Relaxed point defects in AgGaSe2 (P-4m2)

Each is one defect in a periodic cell, named by the atoms that it adds and removes. Nearby atoms may have rearranged, and its site needn't be the most stable one. Unless it was free, the lattice is the bulk crystal's, which may come from another functional.

Ag in place of one Ga atom (Ag13Ga11Se24, charge -2), relaxed in r2SCAN:
48
Lattice="-3.9531 -7.9062 -6.3537 3.9531 -7.9062 6.3537 -7.9062 3.9531 6.3537" pbc="T T T"
Ga -5.955 -5.941 -3.286
Ga -1.937 -9.885 -3.046
Se -2.004 -11.934 -1.751
Se -5.941 -7.878 -1.755
Se -5.941 -3.989 -1.797
Se -1.99 -3.855 -1.659
Se -1.96 -8.054 -1.601
Ag -0.057 -11.853 -0.006
Ag -7.923 -7.868 -0.012
Ag -3.977 -7.94 0.013
Ag -7.834 -3.997 0.017
Ag -3.977 -3.865 -0.013
Ag -0.032 -3.81 0.005
Se -0.155 -13.848 1.64
Se -7.706 -1.97 1.619
Se -3.955 -5.911 1.714
Se 0.02 -5.898 1.672
Se -3.994 -9.898 1.78
Se 0 -9.894 1.771
Se -7.895 -5.957 1.807
Se -3.841 -1.939 1.763
Se 0.087 -1.94 1.81
Ga -1.947 -5.921 3.107
Ag -9.849 -2.034 3.115
Ga -5.88 -1.965 3.088
Ga -5.942 -9.907 3.237
Ga -1.98 -9.912 3.163
Ga -5.898 -5.934 3.189
Ga -1.892 -1.947 3.19
Ga 1.929 -9.913 3.275
Se -1.97 -7.887 4.54
Se -5.918 -7.904 4.642
Se 1.924 -7.865 4.577
Se -1.97 -3.962 4.578
Se -5.894 -3.934 4.576
Se -5.945 -0.024 4.604
Se -5.947 -11.886 4.664
Ag -0.031 -7.891 6.346
Ag 3.851 -7.919 6.34
Ag -3.883 -7.855 6.359
Ag -7.855 -4.01 6.358
Ag -3.956 -3.962 6.354
Ag -0.021 -3.959 6.36
Se -4.017 -5.902 8.143
Se -0.118 -5.928 8.107
Se -3.936 -1.965 8.107
Ga -5.946 -1.986 9.494
Ga -2.049 -5.944 9.56

Ag in place of one Ga atom (Ag13Ga11Se24, charge -1, atomic moments summing to 0.8 μB), relaxed in r2SCAN:
48
Lattice="-3.9531 -7.9062 -6.3537 3.9531 -7.9062 6.3537 -7.9062 3.9531 6.3537" pbc="T T T"
Ga -5.979 -5.944 -3.267
Ga -1.933 -9.864 -3.075
Se -2.001 -11.911 -1.763
Se -5.937 -7.881 -1.753
Se -5.93 -3.985 -1.791
Se -1.991 -3.844 -1.655
Se -1.961 -8.042 -1.6
Ag -0.063 -11.895 0.005
Ag -7.917 -7.873 -0.007
Ag -3.97 -7.949 0.023
Ag -7.831 -3.991 0.014
Ag -3.968 -3.873 0.003
Ag -0.037 -3.822 0.019
Se -7.725 -1.971 1.632
Se -0.139 -13.858 1.675
Se -0.005 -9.919 1.749
Se -3.965 -5.914 1.712
Se 0.018 -5.899 1.673
Se -3.992 -9.907 1.772
Se -7.89 -5.941 1.787
Se -3.854 -1.935 1.752
Se 0.071 -1.923 1.786
Ga -1.961 -5.919 3.108
Ga -5.878 -1.968 3.104
Ga -5.939 -9.898 3.23
Ga -1.986 -9.91 3.162
Ga 1.942 -9.91 3.243
Ga -5.9 -5.93 3.195
Ag -9.837 -2.015 3.153
Ga -1.914 -1.95 3.191
Se -1.966 -7.888 4.536
Se -5.923 -7.904 4.646
Se 1.93 -7.872 4.571
Se -1.969 -3.962 4.575
Se -5.904 -3.933 4.585
Se -5.948 -0.022 4.608
Se -5.947 -11.88 4.659
Ag -0.03 -7.885 6.34
Ag 3.856 -7.903 6.344
Ag -3.876 -7.871 6.358
Ag -7.864 -4.011 6.378
Ag -3.95 -3.96 6.355
Ag -0.018 -3.967 6.354
Se -4.001 -5.915 8.122
Se -0.115 -5.93 8.099
Se -3.935 -1.968 8.099
Ga -5.939 -1.978 9.493
Ga -2.04 -5.945 9.561

Ga in place of one Se atom (Ag12Ga13Se23, charge -1), relaxed in r2SCAN:
48
Lattice="-3.9531 -7.9062 -6.3537 3.9531 -7.9062 6.3537 -7.9062 3.9531 6.3537" pbc="T T T"
Ga -5.896 -5.962 -3.127
Se -2.075 -11.836 -1.856
Se -6.05 -7.939 -1.611
Se -1.797 -7.891 -1.626
Se -6.074 -3.944 -1.65
Se -1.833 -3.905 -1.607
Ag -3.916 -7.875 -0.107
Ag -3.97 -3.87 -0.113
Ag -8.041 -3.845 0.11
Ag 0.095 -8.217 0.229
Ag 0.064 -3.657 0.27
Se 0.012 -5.941 1.602
Se -0.018 -10.352 1.722
Se -3.947 -9.861 1.696
Se -3.948 -5.889 1.672
Ga 0.04 -13.825 1.845
Se -7.891 -5.902 1.766
Se -3.89 -1.982 1.77
Se -7.797 -1.907 1.827
Se 0.034 -1.511 1.755
Ga -1.958 -5.938 3.072
Ga -2.001 -9.999 3.166
Ga 1.962 -9.991 3.166
Ga -5.899 -9.901 3.154
Ga -5.881 -5.913 3.158
Ga -9.848 -5.808 3.211
Ga -5.848 -1.972 3.216
Ga -9.836 -1.932 3.235
Ga -1.938 -1.886 3.204
Se -1.927 -7.933 4.488
Se 1.854 -7.942 4.499
Se -1.892 -3.964 4.512
Se -5.954 -11.88 4.578
Se -5.895 -7.905 4.565
Se -5.922 -3.971 4.635
Se -5.995 0.01 4.639
Ag -8.023 -11.28 6.131
Ag -7.985 -8.484 6.114
Ag -3.868 -7.951 6.293
Ag -3.87 -3.991 6.273
Ag -0.047 -7.892 6.381
Ag -0.024 -4.018 6.402
Ag -4.126 -0.003 6.451
Se -3.995 -5.95 8.06
Se -3.948 -2.037 8.098
Se -0.054 -5.962 8.153
Ga -2.024 -5.96 9.505
Ga -5.964 -1.988 9.465

Ga in place of one Ag atom (Ag11Ga13Se24, charge +2), loosely relaxed in r2SCAN:
48
Lattice="-3.9531 -7.9062 -6.3537 3.9531 -7.9062 6.3537 -7.9062 3.9531 6.3537" pbc="T T T"
Ga -6.006 -5.979 -3.218
Se -2.026 -11.774 -1.784
Se -5.885 -7.929 -1.8
Se -2.032 -7.916 -1.811
Se -5.891 -4.006 -1.803
Se -2.033 -4.041 -1.793
Ag -3.998 -11.791 -0.007
Ag -0.058 -11.719 -0.033
Ag -3.97 -7.971 0.043
Ag -0.057 -7.895 -0.044
Ag -0.053 -4.077 -0.043
Ag -7.79 -3.98 0.001
Ag -3.986 -3.993 0.009
Se 0.012 -1.923 1.538
Se -0.029 -13.884 1.55
Se -7.827 -5.974 1.703
Se -3.922 -5.958 1.741
Se -7.866 -1.97 1.695
Se -3.982 -1.979 1.696
Se -3.987 -9.912 1.836
Se 0.01 -9.832 1.793
Se 0.054 -5.967 1.784
Ga -9.791 -5.888 3.091
Ga -9.826 -2.03 3.093
Ga -2.021 -1.952 3.098
Ga -1.974 -9.872 3.209
Ga 1.991 -9.945 3.203
Ga -5.879 -5.935 3.185
Ga -1.954 -5.939 3.168
Ga -5.922 -2.014 3.177
Ga -5.952 -9.815 3.258
Se -1.933 -3.911 4.524
Se -1.964 -7.891 4.625
Se -5.939 -3.969 4.615
Se -5.92 -0.06 4.646
Se -5.917 -7.869 4.675
Se -5.996 -11.867 4.804
Se 2.015 -7.898 4.777
Ga 3.932 -7.903 6.342
Ag -3.905 -3.917 6.28
Ag -3.892 -0.079 6.338
Ag -3.921 -7.82 6.397
Ag -0.078 -7.828 6.425
Se -0.097 -5.85 8.136
Se -3.96 -5.847 8.148
Se -3.922 -2.018 8.149
Ga -2.037 -6.005 9.602
Ga -5.875 -1.912 9.559

One Ag vacancy (Ag22Ga23Se46, charge -1), relaxed in r2SCAN:
91
Lattice="3.9531 -3.9531 -12.7074 -3.9531 -11.8593 6.3537 -11.8593 7.9062 0" pbc="T T T"
Se -3.95 -1.975 -10.971
Se 0.016 -2.005 -10.969
Se -7.905 2.176 -11.026
Ga 2.037 -5.925 -9.572
Ga -5.987 1.989 -9.57
Ga -1.954 -5.933 -9.545
Ga -9.877 -1.986 -9.526
Ga -5.932 -1.965 -9.542
Ga -1.959 -1.978 -9.548
Se -1.977 -7.908 -8.105
Se -9.909 -3.958 -8.099
Se -1.98 -3.956 -8.112
Se 1.967 -3.956 -8.109
Se -5.936 -3.94 -8.103
Se -9.885 0.007 -8.12
Se -5.939 0.012 -8.118
Se -1.976 0.001 -8.115
Ag -8.056 -7.906 -6.429
Ag -3.968 -7.894 -6.364
Ag -0.001 -7.916 -6.352
Ag -7.935 -3.969 -6.356
Ag -0.003 -3.957 -6.355
Ag -3.954 -3.944 -6.356
Ag -7.922 0.01 -6.356
Ag -3.963 -0.003 -6.359
Ag -7.914 3.963 -6.363
Ag -0.018 -12.003 -6.281
Ag -3.948 -11.878 -6.346
Se -11.854 -6.13 -4.669
Se -7.922 -9.859 -4.618
Se -3.958 -9.878 -4.615
Se 0.002 -9.915 -4.626
Se -7.921 -5.951 -4.617
Se -3.958 -5.924 -4.605
Se -0.002 -5.94 -4.606
Se -7.899 -1.975 -4.608
Se -3.942 -1.97 -4.591
Se 0.001 -1.99 -4.603
Se -7.908 1.985 -4.598
Se -3.944 1.968 -4.59
Ga -1.913 -13.843 -3.214
Ga -5.948 -9.879 -3.193
Ga -1.973 -9.882 -3.187
Ga -9.937 -5.931 -3.214
Ga -5.952 -5.929 -3.191
Ga -1.977 -5.906 -3.171
Ga -9.884 -1.973 -3.184
Ga -5.921 -1.968 -3.172
Ga -9.889 2.002 -3.165
Ga -5.924 1.977 -3.17
Ga -1.963 -1.912 -3.139
Ga -9.884 5.996 -3.146
Se -1.979 -11.863 -1.767
Se -9.876 -7.902 -1.753
Se -5.933 -7.904 -1.755
Se -1.98 -7.9 -1.758
Se -9.895 -3.954 -1.765
Se -5.929 -3.955 -1.75
Se -1.961 -3.938 -1.745
Se -9.891 0.005 -1.75
Se -5.899 0.002 -1.731
Se -1.776 0.005 -1.683
Se -9.917 3.974 -1.745
Ag -3.821 -0.003 -0.077
Ag -3.96 -11.867 0.005
Ag -7.921 -7.913 0.008
Ag -3.966 -7.912 -0.003
Ag -7.922 -3.961 -0.005
Ag -11.875 -3.942 0.002
Ag -3.947 -3.944 0.001
Ag -11.878 0.01 0.009
Ag -7.904 -0.008 -0.009
Ag -7.937 3.973 -0.006
Ag -11.88 4.093 0.073
Se -3.952 -9.878 1.747
Se -3.95 -5.926 1.746
Se -7.905 -1.984 1.75
Se -3.939 -1.959 1.737
Se -11.861 2.01 1.732
Se -11.861 -5.921 1.76
Se -7.903 -5.93 1.76
Se -11.864 -1.97 1.762
Ga -5.916 -9.939 3.212
Ga -9.885 -5.92 3.187
Ga -5.917 -5.948 3.188
Ga -13.843 -2.025 3.211
Ga -9.884 -1.974 3.182
Se -9.885 -7.903 4.615
Se -5.912 -7.919 4.613
Se -9.918 -3.945 4.623
Se -14.035 -3.945 4.66
